Relaxed surfaces of Ta3V7O25 (P4/n)

Miller indices refer to the conventional cell with roughly a = 6.6 Å, c = 20.4 Å. A slab's termination, or an adsorbate's site, needn't be the most stable one. Unless it was free, the lattice is the bulk crystal's, which may come from another functional.

A (001) slab (50 O, 6 Ta and 14 V atoms), relaxed in r2SCAN:
70
Lattice="6.5533 0 0 0 6.5533 0 0 0 36.9594" pbc="T T F"
O 1.638 1.638 7.439
V 1.638 1.638 8.994
O 3.531 1.522 9.268
O 6.299 1.755 9.268
O 1.755 3.531 9.268
O 1.522 6.299 9.268
V 4.915 1.638 10.231
V 1.638 4.915 10.231
O 5.043 0.172 11.152
O 4.787 3.105 11.152
O 0.172 4.787 11.152
O 3.105 5.043 11.152
O 1.638 1.638 11.341
V 4.915 4.915 11.595
Ta 1.638 1.638 13.099
O 4.915 4.915 13.21
O 3.577 1.296 13.394
O 6.253 1.98 13.394
O 1.98 3.577 13.394
O 1.296 6.253 13.394
V 4.915 1.638 14.367
V 1.638 4.915 14.367
O 5.267 0.267 15.328
O 4.562 3.009 15.328
O 0.267 4.562 15.328
O 3.009 5.267 15.328
O 1.638 1.638 15.423
Ta 4.915 4.915 15.691
Ta 1.638 1.638 17.209
O 3.568 1.275 17.505
O 6.262 2.002 17.505
O 2.002 3.568 17.505
O 4.915 4.915 17.471
O 1.275 6.262 17.505
V 4.915 1.638 18.48
V 1.638 4.915 18.48
O 5.278 0.291 19.454
O 1.638 1.638 19.488
O 4.552 2.986 19.454
O 0.291 4.552 19.454
O 2.986 5.278 19.454
Ta 4.915 4.915 19.75
Ta 1.638 1.638 21.268
O 4.915 4.915 21.536
O 3.544 1.286 21.631
O 6.286 1.991 21.631
O 1.991 3.544 21.631
O 1.286 6.286 21.631
V 4.915 1.638 22.592
V 1.638 4.915 22.592
O 5.257 0.3 23.566
O 4.573 2.977 23.566
O 0.3 4.573 23.566
O 2.977 5.257 23.566
O 1.638 1.638 23.749
Ta 4.915 4.915 23.86
V 1.638 1.638 25.364
O 4.915 4.915 25.618
O 3.448 1.51 25.808
O 6.382 1.767 25.808
O 1.767 3.448 25.808
O 1.51 6.382 25.808
V 4.915 1.638 26.729
V 1.638 4.915 26.729
O 5.031 0.254 27.691
O 4.799 3.023 27.691
O 0.254 4.799 27.691
O 3.023 5.031 27.691
V 4.915 4.915 27.965
O 4.915 4.915 29.521

A (001) slab with OH added as an adsorbate (1 H, 51 O, 6 Ta and 14 V atoms, net moment 1 μB), relaxed in r2SCAN with the first 62 atoms held:
72
Lattice="6.5533 0 0 0 6.5533 0 0 0 36.9594" pbc="T T F"
O 1.638 1.638 6.189
V 1.638 1.638 7.744
O 3.531 1.522 8.018
O 6.299 1.755 8.018
O 1.755 3.531 8.018
O 1.522 6.299 8.018
V 4.915 1.638 8.981
V 1.638 4.915 8.981
O 5.043 0.172 9.902
O 4.787 3.105 9.902
O 0.172 4.787 9.902
O 3.105 5.043 9.902
O 1.638 1.638 10.091
V 4.915 4.915 10.345
Ta 1.638 1.638 11.849
O 4.915 4.915 11.96
O 3.577 1.296 12.144
O 6.253 1.98 12.144
O 1.98 3.577 12.144
O 1.296 6.253 12.144
V 4.915 1.638 13.117
V 1.638 4.915 13.117
O 5.267 0.267 14.078
O 4.562 3.009 14.078
O 0.267 4.562 14.078
O 3.009 5.267 14.078
O 1.638 1.638 14.173
Ta 4.915 4.915 14.441
Ta 1.638 1.638 15.959
O 4.915 4.915 16.221
O 3.568 1.275 16.255
O 6.262 2.002 16.255
O 2.002 3.568 16.255
O 1.275 6.262 16.255
V 4.915 1.638 17.23
V 1.638 4.915 17.23
O 5.278 0.291 18.204
O 1.638 1.638 18.238
O 4.552 2.986 18.204
O 0.291 4.552 18.204
O 2.986 5.278 18.204
Ta 4.915 4.915 18.5
Ta 1.638 1.638 20.018
O 4.915 4.915 20.286
O 3.544 1.286 20.381
O 6.286 1.991 20.381
O 1.991 3.544 20.381
O 1.286 6.286 20.381
V 4.915 1.638 21.342
V 1.638 4.915 21.342
O 5.257 0.3 22.316
O 4.573 2.977 22.316
O 0.3 4.573 22.316
O 2.977 5.257 22.316
O 1.638 1.638 22.499
Ta 4.915 4.915 22.61
V 1.638 1.638 24.114
O 4.915 4.915 24.368
O 3.448 1.51 24.558
O 6.382 1.767 24.558
O 1.767 3.448 24.558
O 1.51 6.382 24.558
V 4.932 1.624 25.48
V 1.638 4.916 25.468
O 5.048 0.229 26.437
O 0.254 4.764 26.435
O 3.032 4.969 26.437
O 2.082 1.529 26.508
O 4.799 2.99 26.457
V 4.923 4.916 26.711
H 2.441 2.352 26.891
O 4.921 4.906 28.268

A (001) slab with OH added as an adsorbate (1 H, 51 O, 6 Ta and 14 V atoms, net moment 1 μB), relaxed in r2SCAN with the first 62 atoms held:
72
Lattice="6.5533 0 0 0 6.5533 0 0 0 36.9594" pbc="T T F"
O 1.638 1.638 6.189
V 1.638 1.638 7.744
O 3.531 1.522 8.018
O 6.299 1.755 8.018
O 1.755 3.531 8.018
O 1.522 6.299 8.018
V 4.915 1.638 8.981
V 1.638 4.915 8.981
O 5.043 0.172 9.902
O 4.787 3.105 9.902
O 0.172 4.787 9.902
O 3.105 5.043 9.902
O 1.638 1.638 10.091
V 4.915 4.915 10.345
Ta 1.638 1.638 11.849
O 4.915 4.915 11.96
O 3.577 1.296 12.144
O 6.253 1.98 12.144
O 1.98 3.577 12.144
O 1.296 6.253 12.144
V 4.915 1.638 13.117
V 1.638 4.915 13.117
O 5.267 0.267 14.078
O 4.562 3.009 14.078
O 0.267 4.562 14.078
O 3.009 5.267 14.078
O 1.638 1.638 14.173
Ta 4.915 4.915 14.441
Ta 1.638 1.638 15.959
O 4.915 4.915 16.221
O 3.568 1.275 16.255
O 6.262 2.002 16.255
O 2.002 3.568 16.255
O 1.275 6.262 16.255
V 4.915 1.638 17.23
V 1.638 4.915 17.23
O 5.278 0.291 18.204
O 1.638 1.638 18.238
O 4.552 2.986 18.204
O 0.291 4.552 18.204
O 2.986 5.278 18.204
Ta 4.915 4.915 18.5
Ta 1.638 1.638 20.018
O 4.915 4.915 20.286
O 3.544 1.286 20.381
O 6.286 1.991 20.381
O 1.991 3.544 20.381
O 1.286 6.286 20.381
V 4.915 1.638 21.342
V 1.638 4.915 21.342
O 5.257 0.3 22.316
O 4.573 2.977 22.316
O 0.3 4.573 22.316
O 2.977 5.257 22.316
O 1.638 1.638 22.499
Ta 4.915 4.915 22.61
V 1.638 1.638 24.114
O 4.915 4.915 24.368
O 3.448 1.51 24.558
O 6.382 1.767 24.558
O 1.767 3.448 24.558
O 1.51 6.382 24.558
V 4.915 1.644 25.461
V 1.636 4.911 25.474
O 5.018 0.262 26.423
O 4.789 3.038 26.414
O 0.251 4.794 26.439
V 4.922 4.917 26.528
O 3.003 5.052 26.486
O 4.891 4.985 28.306
H 3.106 5.52 28.353
O 3.828 5.52 29.017

A (001) slab with OH added as an adsorbate (1 H, 51 O, 6 Ta and 14 V atoms, net moment 1 μB), relaxed in r2SCAN with the first 62 atoms held:
72
Lattice="6.5533 0 0 0 6.5533 0 0 0 36.9594" pbc="T T F"
O 1.638 1.638 6.189
V 1.638 1.638 7.744
O 3.531 1.522 8.018
O 6.299 1.755 8.018
O 1.755 3.531 8.018
O 1.522 6.299 8.018
V 4.915 1.638 8.981
V 1.638 4.915 8.981
O 5.043 0.172 9.902
O 4.787 3.105 9.902
O 0.172 4.787 9.902
O 3.105 5.043 9.902
O 1.638 1.638 10.091
V 4.915 4.915 10.345
Ta 1.638 1.638 11.849
O 4.915 4.915 11.96
O 3.577 1.296 12.144
O 6.253 1.98 12.144
O 1.98 3.577 12.144
O 1.296 6.253 12.144
V 4.915 1.638 13.117
V 1.638 4.915 13.117
O 5.267 0.267 14.078
O 4.562 3.009 14.078
O 0.267 4.562 14.078
O 3.009 5.267 14.078
O 1.638 1.638 14.173
Ta 4.915 4.915 14.441
Ta 1.638 1.638 15.959
O 4.915 4.915 16.221
O 3.568 1.275 16.255
O 6.262 2.002 16.255
O 2.002 3.568 16.255
O 1.275 6.262 16.255
V 4.915 1.638 17.23
V 1.638 4.915 17.23
O 5.278 0.291 18.204
O 1.638 1.638 18.238
O 4.552 2.986 18.204
O 0.291 4.552 18.204
O 2.986 5.278 18.204
Ta 4.915 4.915 18.5
Ta 1.638 1.638 20.018
O 4.915 4.915 20.286
O 3.544 1.286 20.381
O 6.286 1.991 20.381
O 1.991 3.544 20.381
O 1.286 6.286 20.381
V 4.915 1.638 21.342
V 1.638 4.915 21.342
O 5.257 0.3 22.316
O 4.573 2.977 22.316
O 0.3 4.573 22.316
O 2.977 5.257 22.316
O 1.638 1.638 22.499
Ta 4.915 4.915 22.61
V 1.638 1.638 24.114
O 4.915 4.915 24.368
O 3.448 1.51 24.558
O 6.382 1.767 24.558
O 1.767 3.448 24.558
O 1.51 6.382 24.558
V 4.914 1.671 25.409
V 1.618 4.914 25.448
O 4.725 2.992 26.421
O 0.214 4.87 26.448
O 3.018 5.067 26.428
O 4.981 0.267 26.611
V 4.844 4.785 26.741
H 0.192 0.035 27.2
O 6.114 0.776 27.345
O 4.879 4.791 28.302

A (001) slab (50 O, 6 Ta and 14 V atoms), relaxed in HSE06+D4 with the first 62 atoms held:
70
Lattice="6.5533 0 0 0 6.5533 0 0 0 36.9594" pbc="T T F"
O 1.638 1.638 6.189
V 1.638 1.638 7.744
O 3.531 1.522 8.018
O 6.299 1.755 8.018
O 1.755 3.531 8.018
O 1.522 6.299 8.018
V 4.915 1.638 8.981
V 1.638 4.915 8.981
O 5.043 0.172 9.902
O 4.787 3.105 9.902
O 0.172 4.787 9.902
O 3.105 5.043 9.902
O 1.638 1.638 10.091
V 4.915 4.915 10.345
Ta 1.638 1.638 11.849
O 4.915 4.915 11.96
O 3.577 1.296 12.144
O 6.253 1.98 12.144
O 1.98 3.577 12.144
O 1.296 6.253 12.144
V 4.915 1.638 13.117
V 1.638 4.915 13.117
O 5.267 0.267 14.078
O 4.562 3.009 14.078
O 0.267 4.562 14.078
O 3.009 5.267 14.078
O 1.638 1.638 14.173
Ta 4.915 4.915 14.441
Ta 1.638 1.638 15.959
O 4.915 4.915 16.221
O 3.568 1.275 16.255
O 6.262 2.002 16.255
O 2.002 3.568 16.255
O 1.275 6.262 16.255
V 4.915 1.638 17.23
V 1.638 4.915 17.23
O 5.278 0.291 18.204
O 1.638 1.638 18.238
O 4.552 2.986 18.204
O 0.291 4.552 18.204
O 2.986 5.278 18.204
Ta 4.915 4.915 18.5
Ta 1.638 1.638 20.018
O 4.915 4.915 20.286
O 3.544 1.286 20.381
O 6.286 1.991 20.381
O 1.991 3.544 20.381
O 1.286 6.286 20.381
V 4.915 1.638 21.342
V 1.638 4.915 21.342
O 5.257 0.3 22.316
O 4.573 2.977 22.316
O 0.3 4.573 22.316
O 2.977 5.257 22.316
O 1.638 1.638 22.499
Ta 4.915 4.915 22.61
V 1.638 1.638 24.114
O 4.915 4.915 24.368
O 3.448 1.51 24.558
O 6.382 1.767 24.558
O 1.767 3.448 24.558
O 1.51 6.382 24.558
V 4.915 1.638 25.46
V 1.638 4.915 25.46
O 5.023 0.256 26.402
O 4.807 3.02 26.402
O 0.256 4.807 26.402
O 3.02 5.023 26.402
V 4.915 4.915 26.667
O 4.915 4.915 28.202

A (001) slab with OH added as an adsorbate (1 H, 51 O, 6 Ta and 14 V atoms, net moment 1 μB), relaxed in HSE06+D4 with the first 62 atoms held:
72
Lattice="6.5533 0 0 0 6.5533 0 0 0 36.9594" pbc="T T F"
O 1.638 1.638 6.189
V 1.638 1.638 7.744
O 3.531 1.522 8.018
O 6.299 1.755 8.018
O 1.755 3.531 8.018
O 1.522 6.299 8.018
V 4.915 1.638 8.981
V 1.638 4.915 8.981
O 5.043 0.172 9.902
O 4.787 3.105 9.902
O 0.172 4.787 9.902
O 3.105 5.043 9.902
O 1.638 1.638 10.091
V 4.915 4.915 10.345
Ta 1.638 1.638 11.849
O 4.915 4.915 11.96
O 3.577 1.296 12.144
O 6.253 1.98 12.144
O 1.98 3.577 12.144
O 1.296 6.253 12.144
V 4.915 1.638 13.117
V 1.638 4.915 13.117
O 5.267 0.267 14.078
O 4.562 3.009 14.078
O 0.267 4.562 14.078
O 3.009 5.267 14.078
O 1.638 1.638 14.173
Ta 4.915 4.915 14.441
Ta 1.638 1.638 15.959
O 4.915 4.915 16.221
O 3.568 1.275 16.255
O 6.262 2.002 16.255
O 2.002 3.568 16.255
O 1.275 6.262 16.255
V 4.915 1.638 17.23
V 1.638 4.915 17.23
O 5.278 0.291 18.204
O 1.638 1.638 18.238
O 4.552 2.986 18.204
O 0.291 4.552 18.204
O 2.986 5.278 18.204
Ta 4.915 4.915 18.5
Ta 1.638 1.638 20.018
O 4.915 4.915 20.286
O 3.544 1.286 20.381
O 6.286 1.991 20.381
O 1.991 3.544 20.381
O 1.286 6.286 20.381
V 4.915 1.638 21.342
V 1.638 4.915 21.342
O 5.257 0.3 22.316
O 4.573 2.977 22.316
O 0.3 4.573 22.316
O 2.977 5.257 22.316
O 1.638 1.638 22.499
Ta 4.915 4.915 22.61
V 1.638 1.638 24.114
O 4.915 4.915 24.368
O 3.448 1.51 24.558
O 6.382 1.767 24.558
O 1.767 3.448 24.558
O 1.51 6.382 24.558
V 4.914 1.648 25.453
V 1.63 4.91 25.473
O 5.013 0.282 26.396
O 4.791 3.029 26.38
O 0.279 4.792 26.422
V 4.906 4.923 26.502
O 2.967 5.039 26.481
O 4.896 5.002 28.267
H 3.107 5.485 28.358
O 3.853 5.516 28.988
